Relaxed surfaces of CaRhSn2 (Cmcm)

Miller indices refer to the conventional cell with roughly a = 4.3 Å, b = 10.8 Å, c = 7.5 Å. A slab's termination, or an adsorbate's site, needn't be the most stable one. Unless it was free, the lattice is the bulk crystal's, which may come from another functional.

A (010) slab (6 Ca, 6 Rh and 12 Sn atoms), relaxed in r2SCAN:
24
Lattice="4.3739 0 0 0 7.4522 0 0 0 29.9278" pbc="T T F"
Ca 0 1.863 7.719
Sn 2.187 4.101 8.361
Sn 2.187 7.078 8.361
Rh 0 5.589 9.119
Rh 2.187 1.863 10.06
Sn 0 0.341 10.669
Sn 0 3.385 10.669
Ca 2.187 5.589 11.508
Ca 2.187 1.863 12.964
Sn 0 4.08 13.814
Sn 0 7.099 13.814
Rh 2.187 5.589 14.537
Rh 0 1.863 15.391
Sn 2.187 0.354 16.113
Sn 2.187 3.372 16.113
Ca 0 5.589 16.963
Ca 0 1.863 18.42
Sn 2.187 4.067 19.259
Sn 2.187 7.111 19.259
Rh 0 5.589 19.868
Rh 2.187 1.863 20.809
Sn 0 0.375 21.567
Sn 0 3.351 21.567
Ca 2.187 5.589 22.209

A (170) slab (16 Ca, 16 Rh and 32 Sn atoms), relaxed in r2SCAN:
64
Lattice="7.4522 0 0 0 16.2506 0 0 0 26.8626" pbc="T T F"
Sn 0.318 11.767 7.73
Sn 3.408 11.767 7.73
Ca 5.589 14.068 7.767
Rh 1.863 9.637 7.976
Sn 4.15 8.892 8.983
Sn 7.029 8.892 8.983
Ca 5.589 1.958 9.14
Ca 1.863 6.659 9.112
Rh 1.863 13.663 9.14
Sn 0.365 15.941 9.085
Sn 3.361 15.941 9.085
Rh 5.589 11.223 9.268
Sn 0.361 3.819 10.447
Sn 3.365 3.819 10.447
Ca 5.589 6.154 10.444
Rh 1.863 1.515 10.502
Ca 1.863 10.725 10.575
Sn 4.07 13.097 10.554
Sn 7.108 13.097 10.554
Rh 5.589 15.364 10.687
Sn 4.076 1.007 11.95
Sn 7.103 1.007 11.95
Rh 1.863 5.678 11.89
Rh 5.589 3.279 12.048
Sn 0.335 7.956 11.969
Sn 3.391 7.956 11.969
Ca 5.589 10.278 11.964
Ca 1.863 14.903 12.043
Ca 1.863 2.794 13.435
Sn 4.077 5.132 13.355
Sn 7.101 5.132 13.355
Rh 1.863 9.767 13.387
Ca 5.589 14.38 13.427
Rh 5.589 7.408 13.475
Sn 0.351 12.042 13.508
Sn 3.375 12.042 13.508
Ca 5.589 2.272 14.819
Rh 1.863 13.895 14.814
Ca 1.863 6.896 14.898
Sn 4.061 9.219 14.893
Sn 7.118 9.219 14.893
Sn 0.35 16.168 14.913
Sn 3.377 16.168 14.913
Rh 5.589 11.497 14.973
Rh 1.863 1.811 16.176
Sn 0.344 4.078 16.308
Sn 3.382 4.078 16.308
Ca 5.589 6.449 16.287
Ca 1.863 11.02 16.419
Sn 4.087 13.355 16.415
Sn 7.091 13.355 16.415
Rh 5.589 15.659 16.36
Rh 1.863 5.951 17.594
Rh 5.589 3.512 17.723
Ca 1.863 15.217 17.723
Sn 4.091 1.233 17.778
Sn 7.087 1.233 17.778
Ca 5.589 10.515 17.751
Sn 0.424 8.283 17.88
Sn 3.303 8.283 17.88
Rh 5.589 7.538 18.886
Ca 1.863 3.107 19.096
Sn 4.044 5.408 19.132
Sn 7.134 5.408 19.132

A (041) slab (10 Ca, 10 Rh and 20 Sn atoms), relaxed in r2SCAN:
40
Lattice="4.3739 0 0 2.187 15.8704 0 0 0 27.1572" pbc="T T F"
Sn 4.373 0.481 7.542
Sn 2.186 4.496 8.221
Rh 4.373 3.007 8.508
Sn 2.187 13.46 8.526
Ca 4.373 6.781 8.551
Ca 4.373 11.133 8.619
Rh 4.374 15.021 8.829
Sn 2.186 1.756 9.405
Sn 2.186 9.11 9.905
Rh 2.186 11.751 10.832
Sn 4.373 13.403 10.972
Ca 2.186 15.805 10.994
Ca 4.373 3.909 11.114
Sn 2.186 6.282 11.08
Rh 4.373 7.902 11.253
Sn 4.373 10.512 11.91
Sn 2.186 2.094 12.638
Rh 2.187 4.735 13.367
Sn 4.373 6.378 13.485
Ca 2.187 8.771 13.501
Ca 2.187 12.718 13.656
Sn 4.374 15.111 13.672
Rh 4.374 0.885 13.79
Sn 4.374 3.525 14.52
Sn 4.375 10.977 15.247
Rh 4.375 13.587 15.904
Ca 2.187 1.71 16.043
Sn 2.188 15.208 16.077
Ca 2.188 5.685 16.163
Sn 4.375 8.086 16.185
Rh 2.188 9.738 16.325
Sn 2.188 12.38 17.252
Sn 4.374 3.863 17.752
Rh 4.374 6.468 18.328
Ca 4.375 10.356 18.538
Rh 2.187 2.612 18.649
Sn 2.187 8.029 18.631
Ca 4.374 14.708 18.606
Sn 4.375 1.123 18.937
Sn 2.187 5.138 19.615

A (021) slab (6 Ca, 6 Rh and 12 Sn atoms), relaxed in r2SCAN:
24
Lattice="4.3739 0 0 2.187 9.2337 0 0 0 27.1897" pbc="T T F"
Ca 4.373 1.403 7.695
Sn 4.372 8.237 7.993
Sn 2.185 4.041 8.346
Rh 2.186 6.78 8.594
Sn 4.373 5.815 9.786
Rh 4.372 3.132 10
Sn 2.186 1.514 10.241
Ca 2.186 8.403 10.874
Ca 2.186 4.544 11.858
Sn 4.373 2.195 12.535
Rh 2.187 0.607 12.862
Sn 4.373 7.103 12.865
Rh 2.187 6.256 14.327
Sn 2.188 8.993 14.325
Sn 4.375 4.667 14.655
Ca 2.188 2.318 15.331
Ca 4.375 7.693 16.316
Sn 2.188 5.348 16.949
Rh 4.376 3.731 17.19
Sn 4.375 1.048 17.404
Rh 2.188 0.082 18.596
Sn 2.189 2.822 18.843
Sn 2.188 7.86 19.197
Ca 4.375 5.459 19.494
